Relaxed structures: P21/c LaTaO4(001) on P2/c GdTaO4(001)

2 cells of LaTaO4(001) on 3 of GdTaO4(001), with [010] along [010]; the film is strained by +1.2% and −1.8% in the plane and +1.0% along its normal. The learned potential PET-MAD placed the film on the substrate, for up to three pairs of terminations. DFT then relaxed up to 6 Å on each side of the interface, with the rest of the substrate held and the rest of the film rigid, and the same atoms of each slab alone.

The interface (21 Gd, 20 La, 164 O and 41 Ta atoms), relaxed in r2SCAN+rVV10:
246
Lattice="0 5.4617 0 -15.4229 0 0 0 0 51.2" pbc="T T F"
O -15.173 2.74 6.859
O -10.032 2.74 6.859
O -4.891 2.74 6.859
O -12.047 5.14 7.042
O -6.906 5.14 7.042
O -1.765 5.14 7.042
Ta -10.941 3.945 7.906
Ta -5.8 3.945 7.906
Ta -0.659 3.945 7.906
Gd -13.541 1.294 7.958
Gd -8.4 1.294 7.958
Gd -3.26 1.294 7.958
O -14.756 5.08 8.655
O -9.615 5.08 8.655
O -4.474 5.08 8.655
O -12.261 2.975 8.996
O -7.12 2.975 8.996
O -1.979 2.975 8.996
O -14.933 2.45 9.462
O -9.792 2.45 9.462
O -4.651 2.45 9.462
O -12.327 0.409 9.726
O -7.186 0.409 9.726
O -2.045 0.409 9.726
Gd -13.729 4.163 10.54
Gd -8.588 4.163 10.54
Gd -3.448 4.163 10.54
Ta -11.141 1.624 10.55
Ta -6 1.624 10.55
Ta -0.859 1.624 10.55
O -15.132 0.396 11.349
O -9.991 0.396 11.349
O -4.85 0.396 11.349
O -12.494 2.407 11.765
O -7.353 2.407 11.765
O -2.212 2.407 11.765
O -15.253 3.023 11.968
O -10.112 3.023 11.968
O -4.971 3.023 11.968
O -12.641 5.005 12.391
O -7.5 5.005 12.391
O -2.359 5.005 12.391
Gd -14.03 1.283 13.173
Gd -8.889 1.283 13.173
Gd -3.748 1.283 13.173
Ta -11.46 3.785 13.173
Ta -6.319 3.785 13.173
Ta -1.178 3.785 13.173
O -15.419 5.005 13.956
O -10.278 5.005 13.956
O -5.137 5.005 13.956
O -10.435 2.394 14.541
O -5.294 2.394 14.541
O -0.153 2.394 14.541
O -12.794 3.068 14.451
O -7.653 3.068 14.451
O -2.512 3.068 14.451
O -12.951 0.457 15.036
O -7.81 0.457 15.036
O -2.669 0.457 15.036
Ta -11.769 1.676 15.818
Ta -6.628 1.676 15.818
Ta -1.487 1.676 15.818
Gd -14.34 4.179 15.818
Gd -9.199 4.179 15.818
Gd -4.058 4.179 15.818
O -10.588 0.457 16.601
O -5.447 0.457 16.601
O -0.306 0.457 16.601
O -13.103 2.394 17.096
O -7.962 2.394 17.096
O -2.821 2.394 17.096
O -10.745 3.068 17.185
O -5.604 3.068 17.185
O -0.463 3.068 17.185
O -13.26 5.005 17.68
O -8.119 5.005 17.68
O -2.978 5.005 17.68
Gd -14.649 1.283 18.463
Gd -9.508 1.283 18.463
Gd -4.367 1.283 18.463
Ta -12.079 3.785 18.463
Ta -6.938 3.785 18.463
Ta -1.797 3.785 18.463
O -10.897 5.005 19.245
O -5.756 5.005 19.245
O -0.615 5.005 19.245
O -8.248 3.046 19.716
O -13.416 3.063 19.67
O -3.144 3.056 19.693
O -11.042 2.375 19.839
O -0.77 2.373 19.839
O -5.882 2.383 19.922
O -13.568 0.469 20.299
O -3.305 0.417 20.387
O -8.452 0.473 20.397
Ta -2.037 1.604 21.123
Ta -12.405 1.716 21.093
Gd -4.65 4.12 21.136
Gd -9.793 4.199 21.106
Gd -15.023 4.253 21.11
Ta -7.208 1.648 21.164
O -6.192 0.237 21.974
O -11.454 0.283 21.991
O -1.018 0.409 22.066
O -13.766 2.606 22.109
O -3.406 2.414 22.287
O -8.518 2.584 22.291
O -11.297 3.077 22.39
O -1.045 3.012 22.494
O -6.125 2.776 22.638
O -14.045 5.298 22.951
Ta -12.453 4.369 23.28
O -3.486 4.969 23.325
O -8.767 5.127 23.329
Ta -7.562 3.747 23.711
Ta -2.469 3.466 23.775
Gd -5.106 1.006 23.916
Gd -14.874 1.721 23.959
O -13.22 3.098 24.442
O -6.133 4.541 24.584
O -11.722 5.269 24.706
O -3.663 2.474 24.75
Gd -9.873 1.003 24.9
O -8.352 2.84 25.142
O -1.038 3.122 25.115
O -14.085 1.281 26.083
O -5.92 1.311 26.106
O -2.503 4.931 26.544
O -9.824 5.04 26.536
O -10.512 2.359 26.649
La -12.624 3.51 26.579
La -4.853 3.581 26.55
Ta -1.358 3.565 27.135
Ta -8.878 3.521 27.225
O -2.914 2.482 27.252
O -14.979 4.444 27.343
O -7.218 4.432 27.294
O -8.236 1.737 27.814
Ta -14.346 0.807 27.912
Ta -6.472 0.854 27.932
O -0.544 1.816 27.967
O -12.61 5.105 28.219
O -4.92 5.137 28.293
O -13.008 2.17 28.445
O -5.423 2.305 28.495
La -10.682 0.815 28.683
La -2.851 0.781 28.742
O -9.449 4.008 28.989
O -1.621 4.151 29.076
O -14.635 0.45 29.929
O -6.95 0.465 29.903
La -13.432 3.773 30.222
La -5.643 3.808 30.275
O -10.884 2.256 30.542
O -3.203 2.309 30.535
O -11.32 4.894 30.74
O -3.611 4.917 30.79
Ta -9.745 3.713 31.023
Ta -2.008 3.733 30.969
O -8.057 2.772 31.096
O -0.329 2.759 31.113
O -8.98 5.449 31.716
O -1.268 5.449 31.716
Ta -15.028 1.007 31.847
Ta -7.317 1.007 31.847
O -13.421 2.201 32.041
O -5.709 2.201 32.041
O -13.813 5.058 32.266
O -6.101 5.058 32.266
La -11.429 1.011 32.565
La -3.718 1.011 32.565
O -10.147 3.194 32.921
O -2.435 3.194 32.921
O -15.391 1.36 33.742
O -7.679 1.36 33.742
La -14.115 3.538 34.092
La -6.404 3.538 34.092
O -11.734 4.956 34.392
O -4.022 4.956 34.392
O -12.12 2.349 34.613
O -4.409 2.349 34.613
Ta -10.512 3.547 34.802
Ta -2.8 3.547 34.802
O -8.852 4.566 34.949
O -1.14 4.566 34.949
O -9.783 1.822 35.572
O -2.071 1.822 35.572
Ta -8.116 0.831 35.706
Ta -0.405 0.831 35.706
O -14.219 5.088 35.902
O -6.508 5.088 35.902
O -14.58 2.227 36.128
O -6.868 2.227 36.128
La -12.219 0.793 36.428
La -4.508 0.793 36.428
O -10.917 4.102 36.78
O -3.206 4.102 36.78
O -8.479 0.457 37.597
O -0.768 0.457 37.597
La -14.892 3.764 37.944
La -7.18 3.764 37.944
O -12.509 2.321 38.251
O -4.798 2.321 38.251
O -12.893 4.922 38.472
O -5.181 4.922 38.472
Ta -11.274 3.728 38.661
Ta -3.563 3.728 38.661
O -9.609 2.734 38.806
O -1.898 2.734 38.806
O -10.545 0.041 39.402
O -2.833 0.041 39.402
Ta -8.857 0.997 39.46
Ta -1.146 0.997 39.46
O -14.972 2.17 39.738
O -7.261 2.17 39.738
O -7.727 5.026 39.99
O -0.015 5.026 39.99
La -12.896 1.054 40.289
La -5.185 1.054 40.289
O -11.711 3.21 40.592
O -3.999 3.21 40.592
O -9.265 1.485 41.4
O -1.553 1.485 41.4
La -7.849 3.552 41.879
La -0.138 3.552 41.879
O -13.323 4.955 42.088
O -5.612 4.955 42.088
O -13.608 2.28 42.35
O -5.897 2.28 42.35
O -10.393 4.565 42.613
O -2.682 4.565 42.613
Ta -12.048 3.575 42.696
Ta -4.337 3.575 42.696
Ta -9.558 0.912 43.147
Ta -1.846 0.912 43.147
O -11.286 1.739 43.462
O -3.575 1.739 43.462
O -8.076 5.155 43.577
O -0.364 5.155 43.577
O -8.421 2.185 43.876
O -0.71 2.185 43.876
La -13.772 0.731 44.048
La -6.061 0.731 44.048
O -12.596 4.13 44.386
O -4.885 4.13 44.386

The strained slab of P21/c LaTaO4(001) alone (20 La, 80 O and 20 Ta atoms), relaxed in r2SCAN+rVV10:
120
Lattice="0 5.4617 0 -15.4229 0 0 0 0 32" pbc="T T F"
O -13.725 1.403 6.87
O -6.015 1.403 6.871
La -12.507 3.428 7.218
La -4.797 3.428 7.218
O -10.188 4.877 7.393
O -2.477 4.877 7.393
O -10.508 2.383 7.664
O -2.797 2.384 7.665
O -15.021 4.459 7.8
O -7.31 4.459 7.8
Ta -9.029 3.613 8.115
Ta -1.317 3.613 8.115
Ta -14.256 0.824 8.561
Ta -6.545 0.824 8.562
O -8.203 1.816 8.661
O -0.491 1.816 8.661
O -12.708 4.989 8.909
O -4.997 4.989 8.909
O -12.975 2.184 9.187
O -5.264 2.183 9.187
La -10.742 0.788 9.381
La -3.03 0.788 9.381
O -9.319 4.187 9.86
O -1.607 4.187 9.86
O -14.603 0.458 10.664
O -6.891 0.457 10.664
La -13.422 3.757 10.971
La -5.71 3.757 10.971
O -10.859 2.253 11.267
O -3.148 2.253 11.267
O -11.341 4.864 11.513
O -3.629 4.864 11.513
Ta -9.743 3.699 11.803
Ta -2.032 3.7 11.803
O -8.049 2.757 11.873
O -0.337 2.757 11.873
O -8.973 5.423 12.463
O -1.262 5.423 12.463
Ta -15.022 0.981 12.594
Ta -7.31 0.981 12.594
O -13.414 2.175 12.788
O -5.702 2.175 12.788
O -13.806 5.031 13.013
O -6.095 5.031 13.013
La -11.423 0.985 13.312
La -3.711 0.985 13.312
O -10.14 3.167 13.668
O -2.429 3.167 13.668
O -15.384 1.333 14.49
O -7.673 1.333 14.49
La -14.109 3.511 14.839
La -6.397 3.511 14.839
O -11.727 4.93 15.14
O -4.016 4.93 15.14
O -12.114 2.322 15.361
O -4.402 2.322 15.361
Ta -10.505 3.52 15.549
Ta -2.794 3.52 15.549
O -8.845 4.54 15.696
O -1.134 4.54 15.696
O -9.776 1.795 16.32
O -2.065 1.795 16.32
Ta -8.11 0.804 16.453
Ta -0.398 0.804 16.453
O -14.212 5.062 16.649
O -6.501 5.062 16.649
O -14.573 2.201 16.875
O -6.862 2.201 16.875
La -12.213 0.766 17.175
La -4.501 0.766 17.175
O -10.911 4.076 17.527
O -3.199 4.076 17.527
O -8.473 0.431 18.344
O -0.761 0.431 18.344
La -14.885 3.738 18.692
La -7.174 3.738 18.692
O -12.503 2.295 18.999
O -4.791 2.295 18.999
O -12.886 4.895 19.22
O -5.175 4.895 19.22
Ta -11.268 3.702 19.408
Ta -3.556 3.702 19.408
O -9.603 2.708 19.554
O -1.891 2.708 19.554
O -10.539 0.015 20.149
O -2.827 0.015 20.149
Ta -8.851 0.97 20.207
Ta -1.139 0.97 20.207
O -14.965 2.144 20.485
O -7.254 2.144 20.485
O -7.721 4.999 20.737
O -0.009 4.999 20.737
La -12.89 1.028 21.036
La -5.178 1.028 21.036
O -11.704 3.183 21.339
O -3.993 3.183 21.339
O -9.258 1.459 22.147
O -1.547 1.459 22.147
La -7.843 3.525 22.626
La -0.131 3.525 22.626
O -13.316 4.928 22.835
O -5.605 4.928 22.835
O -13.602 2.254 23.098
O -5.89 2.254 23.098
Ta -12.042 3.549 23.444
Ta -4.33 3.549 23.444
O -10.387 4.539 23.36
O -2.676 4.539 23.36
Ta -9.551 0.886 23.894
Ta -1.84 0.886 23.894
O -11.28 1.713 24.209
O -3.568 1.713 24.209
O -8.069 5.128 24.324
O -0.358 5.128 24.324
O -8.415 2.159 24.623
O -0.703 2.159 24.623
La -13.765 0.705 24.796
La -6.054 0.705 24.796
O -12.589 4.104 25.134
O -4.878 4.104 25.134
